Relaxed surfaces of KNaGe2O5 (P21/c)

Miller indices refer to the conventional cell with roughly a = 8.6 Å, b = 5.0 Å, c = 13.1 Å, beta = 95.0°. A slab's termination, or an adsorbate's site, needn't be the most stable one. Unless it was free, the lattice is the bulk crystal's, which may come from another functional.

A (001) slab (8 Ge, 4 K, 4 Na and 20 O atoms), relaxed in r2SCAN:
36
Lattice="5.0544 0 0 0 8.6408 0 0 0 27.8549" pbc="T T F"
K 1.29 5.894 8.138
Na 3.983 8.262 8.195
O 1.231 8.625 8.272
O 3.869 6.107 8.894
O 1.262 2.519 9.745
Ge 1.548 0.774 9.751
O 3.287 0.536 10.11
Ge 3.56 5.563 10.485
O 1.827 5.147 10.603
Ge 1.027 3.639 11.103
O 4.359 4.104 11.067
O 0.766 0.073 11.184
Ge 4.086 8.528 11.553
O 3.805 6.785 11.758
O 1.372 3.151 12.693
O 3.753 0.653 13.025
Na 1.411 0.969 13.269
K 3.833 3.1 13.791
K 1.222 5.54 14.064
Na 3.644 7.672 14.586
O 1.302 7.988 14.829
O 3.682 5.49 15.162
O 1.249 1.856 16.097
Ge 0.968 0.113 16.302
O 4.288 8.567 16.671
O 0.696 4.537 16.788
Ge 4.028 5.001 16.752
O 3.227 3.494 17.252
Ge 1.495 3.078 17.37
O 1.767 8.104 17.745
O 3.793 6.122 18.11
Ge 3.507 7.867 18.104
O 1.186 2.534 18.961
O 3.823 0.015 19.583
Na 1.071 0.379 19.66
K 3.765 2.747 19.717
